Relaxed structures: P-3m1 MgBr2(0001) on P63/mmc LaSeF(0001)

8 cells of MgBr2(0001) on 6 of LaSeF(0001), with [11-20] along [01-10]; the film is strained by −4.8% and −4.8% in the plane and +3.5% along its normal. The learned potential PET-MAD placed the film on the substrate, for up to three pairs of terminations. DFT then relaxed up to 6 Å on each side of the interface, with the rest of the substrate held and the rest of the film rigid, and the same atoms of each slab alone.

The interface (48 Br, 30 F, 30 La, 24 Mg and 30 Se atoms), relaxed in r2SCAN+rVV10:
162
Lattice="-6.308 -3.642 0 6.308 -10.9259 0 0 0 53.76" pbc="T T F"
F 0.569 -11.816 6.732
F -1.533 -8.174 6.732
F -3.636 -4.532 6.732
La -0.212 -9.84 7.841
La -2.314 -6.198 7.841
La -4.417 -2.556 7.841
Se 2.068 -10.947 9.439
Se -0.035 -7.305 9.439
Se -2.137 -3.663 9.439
Se 4.205 -7.284 9.516
Se 2.102 -3.642 9.516
Se -0.001 0 9.516
La -0.004 -12.146 11.531
F 0.03 -9.697 11.548
F 4.189 -9.725 11.512
La -2.107 -8.504 11.531
La 2.117 -8.495 11.51
F -2.073 -6.056 11.548
F 2.086 -6.083 11.512
La -4.209 -4.863 11.531
La 0.014 -4.853 11.51
F -4.175 -2.413 11.548
F -0.017 -2.442 11.512
La -2.089 -1.211 11.51
Se 2.103 -10.926 13.579
Se 0 -7.284 13.579
Se 4.205 -7.284 13.579
Se -2.103 -3.642 13.579
Se 2.103 -3.642 13.579
Se 0 0 13.579
F 0 -12.14 15.627
La 0 -9.712 15.627
La 4.205 -9.712 15.627
F -2.103 -8.498 15.627
F 2.103 -8.498 15.627
La -2.103 -6.07 15.627
La 2.103 -6.07 15.627
F -4.205 -4.856 15.627
F 0 -4.856 15.627
La -4.205 -2.428 15.627
La 0 -2.428 15.627
F -2.103 -1.214 15.627
Se 2.103 -10.926 17.676
Se 0 -7.284 17.676
Se 4.205 -7.284 17.676
Se -2.103 -3.642 17.676
Se 2.103 -3.642 17.676
Se 0 0 17.676
La 0 -12.14 19.724
F 0 -9.712 19.724
F 4.205 -9.712 19.724
La -2.103 -8.498 19.724
La 2.103 -8.498 19.724
F -2.103 -6.07 19.724
F 2.103 -6.07 19.724
La -4.205 -4.856 19.724
La 0 -4.856 19.724
F -4.205 -2.428 19.724
F 0 -2.428 19.724
La -2.103 -1.214 19.724
Se 2.103 -10.926 21.772
Se 0 -7.284 21.772
Se 4.205 -7.284 21.772
Se -2.103 -3.642 21.772
Se 2.103 -3.642 21.772
Se 0 0 21.772
La 2.118 -13.343 23.81
F -0.022 -12.153 23.831
F 4.223 -12.125 23.822
La 0.018 -9.705 23.81
La 4.197 -9.717 23.816
F -2.125 -8.509 23.84
F 2.125 -8.49 23.822
La -2.084 -6.06 23.809
La 2.095 -6.076 23.813
F -4.226 -4.871 23.841
F 0.021 -4.845 23.823
La -0.009 -2.432 23.812
Se 0.028 -7.28 25.839
Se -2.084 -3.62 25.838
Se 0.007 -14.561 25.906
Se -2.093 -10.924 25.906
Se 2.109 -10.923 25.863
Se -4.202 -7.284 25.925
La 0.178 -12.038 27.499
La -1.892 -8.386 27.475
La -4.002 -4.731 27.473
F -2.518 -6.309 28.458
F -0.605 -10.063 28.605
F -4.806 -2.778 28.602
Br 0.191 -12.074 31.104
Br 3.342 -10.25 31.063
Br 3.338 -6.579 31.132
Br -2.935 -3.002 31.133
Br 0.212 -1.172 31.109
Br 0.173 -8.392 31.157
Br 0.179 -4.784 31.175
Br -2.983 -6.623 31.28
Mg -1.913 -1.146 32.645
Mg 1.247 -10.233 32.65
Mg 4.384 -8.432 32.651
Mg 1.234 -6.596 32.721
Mg -5.049 -2.983 32.658
Mg -1.907 -8.435 32.775
Mg -1.907 -4.787 32.768
Mg 1.226 -2.98 32.775
Br 2.292 -12.064 34.209
Br 5.447 -10.252 34.206
Br 2.306 -8.444 34.242
Br -0.844 -10.282 34.251
Br -0.848 -6.609 34.33
Br -4.035 -4.763 34.303
Br 2.287 -4.812 34.331
Br -0.878 -2.938 34.296
Br 0.189 -12.07 37.586
Br 3.343 -10.249 37.586
Br 0.189 -8.428 37.586
Br -2.965 -6.607 37.586
Br 3.343 -6.607 37.586
Br 0.189 -4.786 37.586
Br -2.965 -2.965 37.586
Br 0.189 -1.144 37.586
Mg 1.24 -10.248 39.146
Mg -1.914 -8.427 39.146
Mg 4.394 -8.427 39.146
Mg 1.24 -6.606 39.146
Mg -1.914 -4.785 39.146
Mg -5.068 -2.964 39.146
Mg 1.24 -2.965 39.146
Mg -1.914 -1.143 39.146
Br 2.292 -12.07 40.707
Br -0.862 -10.249 40.707
Br 5.446 -10.249 40.707
Br 2.292 -8.428 40.707
Br -0.862 -6.607 40.707
Br -4.016 -4.786 40.707
Br 2.292 -4.786 40.707
Br -0.862 -2.965 40.707
Br 0.187 -12.074 44.021
Br 3.341 -10.253 44.021
Br 0.187 -8.432 44.021
Br -2.967 -6.611 44.021
Br 3.341 -6.611 44.021
Br 0.187 -4.79 44.021
Br -2.967 -2.969 44.021
Br 0.187 -1.148 44.021
Mg 1.236 -10.252 45.582
Mg -1.918 -8.431 45.582
Mg 4.39 -8.431 45.582
Mg 1.236 -6.61 45.582
Mg -1.918 -4.789 45.582
Mg -5.072 -2.968 45.582
Mg 1.236 -2.968 45.582
Mg -1.918 -1.147 45.582
Br 2.289 -12.073 47.151
Br -0.865 -10.252 47.151
Br 5.443 -10.252 47.151
Br 2.289 -8.431 47.151
Br -0.865 -6.61 47.151
Br -4.019 -4.789 47.151
Br 2.289 -4.789 47.151
Br -0.865 -2.968 47.151

The strained slab of P-3m1 MgBr2(0001) alone (48 Br and 24 Mg atoms), relaxed in r2SCAN+rVV10:
72
Lattice="-6.308 -3.642 0 6.308 -10.9259 0 0 0 30.24" pbc="T T F"
Br 0.192 -12.073 7.121
Br 3.346 -10.252 7.121
Br 0.192 -8.431 7.121
Br -2.962 -6.61 7.121
Br 3.346 -6.61 7.121
Br 0.192 -4.789 7.121
Br -2.962 -2.968 7.121
Br 0.192 -1.147 7.121
Mg 1.243 -10.25 8.689
Mg -1.911 -8.429 8.689
Mg 4.397 -8.429 8.689
Mg 1.243 -6.608 8.689
Mg -1.911 -4.787 8.689
Mg -5.065 -2.966 8.689
Mg 1.243 -2.966 8.689
Mg -1.911 -1.145 8.689
Br 2.296 -12.072 10.248
Br -0.858 -10.251 10.248
Br 5.45 -10.251 10.248
Br 2.296 -8.43 10.248
Br -0.858 -6.609 10.248
Br -4.013 -4.788 10.248
Br 2.296 -4.788 10.248
Br -0.858 -2.967 10.248
Br 0.191 -12.071 13.553
Br 3.345 -10.25 13.553
Br 0.191 -8.429 13.553
Br -2.963 -6.608 13.553
Br 3.345 -6.608 13.553
Br 0.191 -4.787 13.553
Br -2.963 -2.966 13.553
Br 0.191 -1.145 13.553
Mg 1.243 -10.249 15.114
Mg -1.911 -8.428 15.114
Mg 4.397 -8.428 15.114
Mg 1.243 -6.607 15.114
Mg -1.911 -4.786 15.114
Mg -5.065 -2.965 15.114
Mg 1.243 -2.965 15.114
Mg -1.911 -1.144 15.114
Br 2.294 -12.071 16.674
Br -0.86 -10.25 16.674
Br 5.448 -10.25 16.674
Br 2.294 -8.429 16.674
Br -0.86 -6.608 16.674
Br -4.014 -4.787 16.674
Br 2.294 -4.787 16.674
Br -0.86 -2.966 16.674
Br 0.189 -12.074 19.989
Br 3.343 -10.253 19.989
Br 0.189 -8.432 19.989
Br -2.965 -6.611 19.989
Br 3.343 -6.611 19.989
Br 0.189 -4.79 19.989
Br -2.965 -2.969 19.989
Br 0.189 -1.148 19.989
Mg 1.238 -10.252 21.549
Mg -1.916 -8.431 21.549
Mg 4.393 -8.431 21.549
Mg 1.239 -6.61 21.549
Mg -1.916 -4.79 21.549
Mg -5.07 -2.968 21.549
Mg 1.239 -2.969 21.549
Mg -1.915 -1.147 21.549
Br 2.292 -12.074 23.119
Br -0.862 -10.253 23.119
Br 5.446 -10.253 23.119
Br 2.292 -8.432 23.119
Br -0.862 -6.611 23.119
Br -4.016 -4.79 23.119
Br 2.292 -4.79 23.119
Br -0.862 -2.969 23.119

The interface (48 Br, 30 F, 30 La, 24 Mg and 30 Se atoms), relaxed in r2SCAN+rVV10:
162
Lattice="-6.308 -3.642 0 6.308 -10.9259 0 0 0 53.76" pbc="T T F"
Se -1.974 -10.852 7.243
Se -4.077 -7.21 7.243
Se -6.18 -3.568 7.243
F 1.833 -8.653 8.529
F -0.27 -5.011 8.529
F -2.372 -1.369 8.529
La 4.299 -9.659 8.828
La 2.196 -6.018 8.828
La 0.093 -2.376 8.828
F 0.099 -12.086 9.166
F -2.004 -8.444 9.166
F -4.106 -4.803 9.166
La -0.099 -9.772 9.271
La -2.202 -6.13 9.271
La -4.304 -2.488 9.271
Se 2.168 -10.886 11.104
Se 4.134 -7.325 11.139
Se 0.065 -7.244 11.104
Se 2.031 -3.683 11.139
Se -2.038 -3.602 11.104
Se -0.072 -0.041 11.139
La 0 -12.14 13.171
F 0 -9.712 13.171
F 4.205 -9.712 13.171
La -2.103 -8.498 13.171
La 2.103 -8.498 13.171
F -2.103 -6.07 13.171
F 2.103 -6.07 13.171
La -4.205 -4.856 13.171
La 0 -4.856 13.171
F -4.205 -2.428 13.171
F 0 -2.428 13.171
La -2.103 -1.214 13.171
Se 2.103 -10.926 15.219
Se 0 -7.284 15.219
Se 4.205 -7.284 15.219
Se -2.103 -3.642 15.219
Se 2.103 -3.642 15.219
Se 0 0 15.219
F 0 -12.14 17.267
La 0 -9.712 17.267
La 4.205 -9.712 17.267
F -2.103 -8.498 17.267
F 2.103 -8.498 17.267
La -2.103 -6.07 17.267
La 2.103 -6.07 17.267
F -4.205 -4.856 17.267
F 0 -4.856 17.267
La -4.205 -2.428 17.267
La 0 -2.428 17.267
F -2.103 -1.214 17.267
Se 2.103 -10.926 19.316
Se 0 -7.284 19.316
Se 4.205 -7.284 19.316
Se -2.103 -3.642 19.316
Se 2.103 -3.642 19.316
Se 0 0 19.316
La 0 -12.14 21.364
F 0 -9.712 21.364
F 4.205 -9.712 21.364
La -2.103 -8.498 21.364
La 2.103 -8.498 21.364
F -2.103 -6.07 21.364
F 2.103 -6.07 21.364
La -4.205 -4.856 21.364
La 0 -4.856 21.364
F -4.205 -2.428 21.364
F 0 -2.428 21.364
La -2.103 -1.214 21.364
Se 2.037 -10.964 23.397
Se -2.02 -10.883 23.441
Se -0.064 -7.321 23.393
Se -4.125 -7.233 23.442
Se -2.168 -3.68 23.397
Se -6.232 -3.598 23.442
La 4.113 -9.767 25.29
La 2.02 -6.118 25.269
La -0.094 -2.479 25.289
F 2.214 -8.436 25.377
F 0.11 -4.789 25.376
F -1.999 -1.154 25.381
La 0.103 -9.653 25.663
La -1.999 -6.008 25.662
La -4.112 -2.374 25.66
F -0.264 -12.297 26.005
F -2.356 -8.649 26.003
F -4.474 -5.003 26.005
Se 2.219 -10.864 27.279
Se 0.14 -7.202 27.255
Se -1.99 -3.571 27.279
Br -0.362 -11.111 30.525
Br -3.497 -5.688 30.516
Br -3.507 -2.032 30.511
Br -0.357 -0.213 30.471
Br 2.784 -9.284 30.562
Br -0.369 -7.494 30.65
Br 2.79 -5.667 30.564
Br -0.334 -3.878 30.553
Mg 0.7 -12.955 32.056
Mg 3.844 -11.133 32.064
Mg 3.85 -7.49 32.125
Mg -2.455 -3.848 32.076
Mg 0.698 -2.035 32.072
Mg 0.696 -9.312 32.153
Mg -2.467 -7.492 32.159
Mg 0.692 -5.672 32.167
Br 4.918 -9.331 33.641
Br -4.567 -3.852 33.627
Br -1.405 -2.019 33.633
Br 1.752 -11.152 33.657
Br -1.414 -9.329 33.711
Br 1.759 -7.491 33.718
Br -1.429 -5.647 33.702
Br 1.74 -3.833 33.696
Br -0.358 -11.137 36.983
Br 2.796 -9.316 36.983
Br -0.358 -7.495 36.983
Br -3.512 -5.674 36.983
Br 2.796 -5.674 36.983
Br -0.358 -3.853 36.983
Br -3.512 -2.032 36.983
Br -0.358 -0.211 36.983
Mg 0.693 -12.957 38.544
Mg 3.848 -11.136 38.544
Mg 0.694 -9.315 38.544
Mg -2.461 -7.494 38.544
Mg 3.848 -7.494 38.544
Mg 0.694 -5.673 38.544
Mg -2.461 -3.852 38.544
Mg 0.694 -2.031 38.544
Br 1.745 -11.136 40.104
Br -1.409 -9.316 40.104
Br 4.899 -9.316 40.104
Br 1.745 -7.495 40.104
Br -1.409 -5.674 40.104
Br -4.563 -3.853 40.104
Br 1.745 -3.853 40.104
Br -1.409 -2.032 40.104
Br -0.36 -11.14 43.419
Br 2.794 -9.319 43.419
Br -0.36 -7.498 43.419
Br -3.514 -5.677 43.419
Br 2.794 -5.677 43.419
Br -0.36 -3.856 43.419
Br -3.514 -2.035 43.419
Br -0.36 -0.214 43.419
Mg 0.689 -12.96 44.979
Mg 3.843 -11.139 44.979
Mg 0.689 -9.318 44.979
Mg -2.465 -7.497 44.979
Mg 3.843 -7.497 44.979
Mg 0.689 -5.676 44.979
Mg -2.465 -3.855 44.979
Mg 0.689 -2.034 44.979
Br 1.742 -11.139 46.549
Br -1.412 -9.318 46.549
Br 4.896 -9.318 46.549
Br 1.742 -7.497 46.549
Br -1.412 -5.676 46.549
Br -4.566 -3.855 46.549
Br 1.742 -3.855 46.549
Br -1.412 -2.034 46.549
